Relaxed structures: Fm-3m RbF(100) on Cmc21 Rb2Se3(110)

10 cells of RbF(100) on 3 of Rb2Se3(110), with [011] along [001]; the film is strained by +1.3% and −0.3% in the plane and +0.1% along its normal. The learned potential PET-MAD placed the film on the substrate, for up to three pairs of terminations. DFT then relaxed up to 6 Å on each side of the interface, with the rest of the substrate held and the rest of the film rigid, and the same atoms of each slab alone.

The interface (70 F, 118 Rb and 72 Se atoms), relaxed in r2SCAN+rVV10:
260
Lattice="0 7.8804 0 -20.0118 0 0 0 0 57.6" pbc="T T F"
Se -17.974 0.954 6.776
Se -11.303 0.954 6.776
Se -4.633 0.954 6.776
Rb -14.651 0.151 6.931
Rb -7.981 0.151 6.931
Rb -1.31 0.151 6.931
Se -19.2 2.461 8.127
Se -12.53 2.461 8.127
Se -5.859 2.461 8.127
Se -14.884 5.167 8.949
Se -8.213 5.167 8.949
Se -1.543 5.167 8.949
Rb -18.259 6.047 8.88
Rb -11.589 6.047 8.88
Rb -4.918 6.047 8.88
Se -19.858 1.2 10.038
Se -13.187 1.2 10.038
Se -6.516 1.2 10.038
Rb -16.474 2.198 10.059
Rb -9.803 2.198 10.059
Rb -3.133 2.198 10.059
Se -15.481 6.537 10.816
Se -8.811 6.537 10.816
Se -2.14 6.537 10.816
Se -17.022 5.165 12.039
Se -10.351 5.165 12.039
Se -3.68 5.165 12.039
Rb -13.657 3.94 12.161
Rb -6.987 3.94 12.161
Rb -0.316 3.94 12.161
Rb -18.962 0 13.146
Rb -12.291 0 13.146
Rb -5.621 0 13.146
Se -15.598 1.224 13.268
Se -8.927 1.224 13.268
Se -2.256 1.224 13.268
Se -17.121 2.616 14.475
Se -10.45 2.616 14.475
Se -3.78 2.616 14.475
Rb -16.12 6.161 15.198
Rb -9.449 6.161 15.198
Rb -2.779 6.161 15.198
Se -19.402 5.165 15.337
Se -12.732 5.165 15.337
Se -6.061 5.165 15.337
Se -17.786 1.224 16.301
Se -11.116 1.224 16.301
Se -4.445 1.224 16.301
Rb -14.398 2.221 16.44
Rb -7.728 2.221 16.44
Rb -1.057 2.221 16.44
Se -13.397 6.556 17.163
Se -6.726 6.556 17.163
Se -0.056 6.556 17.163
Se -14.92 5.165 18.37
Se -8.25 5.165 18.37
Se -1.579 5.165 18.37
Rb -18.227 3.94 18.492
Rb -11.556 3.94 18.492
Rb -4.886 3.94 18.492
Rb -16.861 0 19.477
Rb -10.19 0 19.477
Rb -3.519 0 19.477
Se -13.496 1.224 19.599
Se -6.826 1.224 19.599
Se -0.155 1.224 19.599
Se -15.02 2.616 20.806
Se -8.349 2.616 20.806
Se -1.679 2.616 20.806
Rb -14.018 6.161 21.529
Rb -7.348 6.161 21.529
Rb -0.677 6.161 21.529
Se -17.301 5.165 21.668
Se -10.63 5.165 21.668
Se -3.96 5.165 21.668
Se -15.685 1.224 22.632
Se -9.015 1.224 22.632
Se -2.344 1.224 22.632
Rb -18.968 2.221 22.771
Rb -12.297 2.221 22.771
Rb -5.626 2.221 22.771
Se -17.966 6.556 23.494
Se -11.296 6.556 23.494
Se -4.625 6.556 23.494
Se -19.49 5.165 24.701
Se -12.819 5.165 24.701
Se -6.149 5.165 24.701
Rb -16.125 3.94 24.823
Rb -9.455 3.94 24.823
Rb -2.784 3.94 24.823
Rb -14.759 0 25.808
Rb -8.089 0 25.808
Rb -1.418 0 25.808
Se -18.066 1.224 25.93
Se -11.395 1.224 25.93
Se -4.724 1.224 25.93
Se -19.573 2.608 27.185
Se -12.915 2.612 27.163
Se -6.238 2.603 27.183
Se -15.189 5.119 27.899
Se -8.479 5.107 27.879
Se -1.851 5.135 27.935
Rb -5.25 6.147 27.904
Rb -18.572 6.162 27.911
Rb -11.914 6.162 27.857
Se -13.508 1.215 29.015
Rb -10.123 2.096 29.001
Se -6.821 1.231 29.059
Se -0.151 1.236 29.056
Rb -3.468 2.139 29.068
Rb -16.803 2.154 29.092
Se -9.119 6.429 29.736
Se -2.534 6.431 29.809
Se -15.768 6.473 29.761
Se -10.622 4.998 30.877
Rb -13.731 4.07 31.074
Rb -0.459 4.142 31.087
Se -17.053 5.041 31.15
Se -3.926 4.993 31.083
Rb -7.318 4.051 31.242
F -12.881 4.25 33.761
F -0.669 4.282 33.81
Rb -10.719 2.38 33.926
F -8.489 4.236 33.895
Rb -2.787 2.38 33.992
Rb -18.697 6.32 34.026
Rb -14.859 6.295 33.958
Rb -10.746 6.338 33.978
Rb -2.732 6.317 34.001
Rb -6.653 6.356 34.019
F -12.749 0.405 34.114
F -8.76 0.387 34.115
F -0.749 0.413 34.109
Rb -18.709 2.291 34.068
Rb -14.819 2.271 34.118
F -16.76 0.381 34.154
F -4.668 0.383 34.176
Rb -6.686 2.191 34.21
F -4.885 4.234 34.152
F -16.775 4.224 34.303
F -10.735 2.395 36.743
Rb -12.762 4.322 36.75
Rb -12.722 0.372 36.826
Rb -8.775 0.367 36.85
Rb -0.747 0.378 36.831
F -18.76 2.341 36.835
F -2.725 2.379 36.796
Rb -8.705 4.322 36.763
Rb -0.716 4.316 36.766
F -10.738 6.239 36.797
F -18.761 6.291 36.828
F -14.725 6.293 36.792
F -6.741 6.316 36.806
F -2.717 6.254 36.821
Rb -16.745 0.369 36.87
Rb -4.691 0.364 36.882
F -14.72 2.339 36.851
F -6.743 2.318 36.891
Rb -16.745 4.324 36.913
Rb -4.741 4.325 36.853
F -16.738 0.378 39.622
F -12.736 0.378 39.622
F -8.733 0.378 39.622
F -4.731 0.378 39.622
F -0.728 0.378 39.622
Rb -18.739 2.348 39.622
Rb -14.737 2.348 39.622
Rb -10.734 2.348 39.622
Rb -6.732 2.348 39.622
Rb -2.73 2.348 39.622
F -16.738 4.318 39.622
F -12.736 4.318 39.622
F -8.733 4.318 39.622
F -4.731 4.318 39.622
F -0.728 4.318 39.622
Rb -18.739 6.288 39.622
Rb -14.737 6.288 39.622
Rb -10.734 6.288 39.622
Rb -6.732 6.288 39.622
Rb -2.73 6.288 39.622
Rb -16.738 0.378 42.418
Rb -12.736 0.378 42.418
Rb -8.733 0.378 42.418
Rb -4.731 0.378 42.418
Rb -0.728 0.378 42.418
F -18.739 2.348 42.418
F -14.737 2.348 42.418
F -10.734 2.348 42.418
F -6.732 2.348 42.418
F -2.73 2.348 42.418
Rb -16.738 4.318 42.418
Rb -12.736 4.318 42.418
Rb -8.733 4.318 42.418
Rb -4.731 4.318 42.418
Rb -0.728 4.318 42.418
F -18.739 6.288 42.418
F -14.737 6.288 42.418
F -10.734 6.288 42.418
F -6.732 6.288 42.418
F -2.73 6.288 42.418
F -16.738 0.378 45.214
F -12.736 0.378 45.214
F -8.733 0.378 45.214
F -4.731 0.378 45.214
F -0.728 0.378 45.214
Rb -18.739 2.348 45.214
Rb -14.737 2.348 45.214
Rb -10.734 2.348 45.214
Rb -6.732 2.348 45.214
Rb -2.73 2.348 45.214
F -16.738 4.318 45.214
F -12.736 4.318 45.214
F -8.733 4.318 45.214
F -4.731 4.318 45.214
F -0.728 4.318 45.214
Rb -18.739 6.288 45.214
Rb -14.737 6.288 45.214
Rb -10.734 6.288 45.214
Rb -6.732 6.288 45.214
Rb -2.73 6.288 45.214
Rb -16.728 0.387 48.007
Rb -12.726 0.387 48.007
Rb -8.723 0.387 48.007
Rb -4.721 0.387 48.007
Rb -0.719 0.387 48.007
F -18.739 2.352 48.037
F -14.737 2.352 48.037
F -10.735 2.352 48.037
F -6.732 2.352 48.037
F -2.73 2.352 48.037
Rb -16.728 4.327 48.007
Rb -12.726 4.327 48.007
Rb -8.723 4.327 48.007
Rb -4.721 4.327 48.007
Rb -0.719 4.327 48.007
F -18.739 6.292 48.037
F -14.737 6.292 48.037
F -10.735 6.292 48.037
F -6.732 6.292 48.037
F -2.73 6.292 48.037
F -16.738 0.377 50.755
F -12.736 0.377 50.755
F -8.733 0.377 50.755
F -4.731 0.377 50.755
F -0.729 0.377 50.755
Rb -18.739 2.349 50.808
Rb -14.736 2.349 50.808
Rb -10.734 2.349 50.808
Rb -6.732 2.349 50.808
Rb -2.729 2.349 50.808
F -16.738 4.317 50.755
F -12.736 4.317 50.755
F -8.733 4.317 50.755
F -4.731 4.317 50.755
F -0.729 4.317 50.755
Rb -18.739 6.289 50.808
Rb -14.736 6.289 50.808
Rb -10.734 6.289 50.808
Rb -6.732 6.289 50.808
Rb -2.729 6.289 50.808

The strained slab of Fm-3m RbF(100) alone (70 F and 70 Rb atoms), relaxed in r2SCAN+rVV10:
140
Lattice="0 7.8804 0 -20.0118 0 0 0 0 30.24" pbc="T T F"
Rb -18.739 2.353 6.728
Rb -14.737 2.353 6.728
Rb -10.735 2.353 6.728
Rb -6.732 2.353 6.728
Rb -2.73 2.353 6.728
Rb -18.739 6.294 6.728
Rb -14.737 6.294 6.728
Rb -10.735 6.294 6.728
Rb -6.732 6.294 6.728
Rb -2.73 6.294 6.728
F -16.738 0.383 6.782
F -12.736 0.383 6.782
F -8.734 0.383 6.782
F -4.731 0.383 6.782
F -0.729 0.383 6.782
F -16.738 4.324 6.782
F -12.736 4.324 6.782
F -8.734 4.324 6.782
F -4.731 4.324 6.782
F -0.729 4.324 6.782
Rb -16.738 0.383 9.536
Rb -12.736 0.383 9.536
Rb -8.733 0.383 9.536
Rb -4.731 0.383 9.536
Rb -0.728 0.383 9.536
F -18.74 2.354 9.506
F -14.738 2.354 9.506
F -10.735 2.354 9.506
F -6.733 2.354 9.506
F -2.731 2.354 9.506
Rb -16.738 4.323 9.536
Rb -12.736 4.323 9.536
Rb -8.733 4.323 9.536
Rb -4.731 4.323 9.536
Rb -0.728 4.323 9.536
F -18.74 6.295 9.506
F -14.738 6.295 9.506
F -10.735 6.295 9.506
F -6.733 6.295 9.506
F -2.731 6.295 9.506
F -16.737 0.382 12.326
F -12.735 0.382 12.326
F -8.733 0.382 12.326
F -4.73 0.382 12.326
F -0.728 0.382 12.326
Rb -18.738 2.352 12.326
Rb -14.736 2.352 12.326
Rb -10.734 2.352 12.326
Rb -6.731 2.352 12.326
Rb -2.729 2.352 12.326
F -16.737 4.322 12.326
F -12.735 4.322 12.326
F -8.733 4.322 12.326
F -4.73 4.322 12.326
F -0.728 4.322 12.326
Rb -18.738 6.292 12.326
Rb -14.736 6.292 12.326
Rb -10.734 6.292 12.326
Rb -6.731 6.292 12.326
Rb -2.729 6.292 12.326
Rb -16.737 0.382 15.122
Rb -12.735 0.382 15.122
Rb -8.733 0.382 15.122
Rb -4.73 0.382 15.122
Rb -0.728 0.382 15.122
F -18.738 2.352 15.122
F -14.736 2.352 15.122
F -10.734 2.352 15.122
F -6.731 2.352 15.122
F -2.729 2.352 15.122
Rb -16.737 4.322 15.122
Rb -12.735 4.322 15.122
Rb -8.733 4.322 15.122
Rb -4.73 4.322 15.122
Rb -0.728 4.322 15.122
F -18.738 6.292 15.122
F -14.736 6.292 15.122
F -10.734 6.292 15.122
F -6.731 6.292 15.122
F -2.729 6.292 15.122
F -16.737 0.382 17.917
F -12.735 0.382 17.917
F -8.733 0.382 17.917
F -4.73 0.382 17.917
F -0.728 0.382 17.917
Rb -18.738 2.352 17.917
Rb -14.736 2.352 17.917
Rb -10.734 2.352 17.917
Rb -6.731 2.352 17.917
Rb -2.729 2.352 17.917
F -16.737 4.322 17.917
F -12.735 4.322 17.917
F -8.733 4.322 17.917
F -4.73 4.322 17.917
F -0.728 4.322 17.917
Rb -18.738 6.292 17.917
Rb -14.736 6.292 17.917
Rb -10.734 6.292 17.917
Rb -6.731 6.292 17.917
Rb -2.729 6.292 17.917
Rb -16.727 0.39 20.71
Rb -12.725 0.39 20.71
Rb -8.723 0.39 20.71
Rb -4.72 0.39 20.71
Rb -0.718 0.39 20.71
F -18.739 2.356 20.741
F -14.736 2.356 20.741
F -10.734 2.356 20.741
F -6.732 2.356 20.741
F -2.729 2.356 20.741
Rb -16.727 4.331 20.71
Rb -12.725 4.331 20.71
Rb -8.723 4.331 20.71
Rb -4.72 4.331 20.71
Rb -0.718 4.331 20.71
F -18.739 6.296 20.741
F -14.736 6.296 20.741
F -10.734 6.296 20.741
F -6.732 6.296 20.741
F -2.729 6.296 20.741
F -16.738 0.381 23.459
F -12.735 0.381 23.459
F -8.733 0.381 23.459
F -4.73 0.381 23.459
F -0.728 0.381 23.459
Rb -18.738 2.353 23.512
Rb -14.736 2.353 23.512
Rb -10.733 2.353 23.512
Rb -6.731 2.353 23.512
Rb -2.729 2.353 23.512
F -16.738 4.321 23.459
F -12.735 4.321 23.459
F -8.733 4.321 23.459
F -4.73 4.321 23.459
F -0.728 4.321 23.459
Rb -18.738 6.293 23.512
Rb -14.736 6.293 23.512
Rb -10.733 6.293 23.512
Rb -6.731 6.293 23.512
Rb -2.729 6.293 23.512
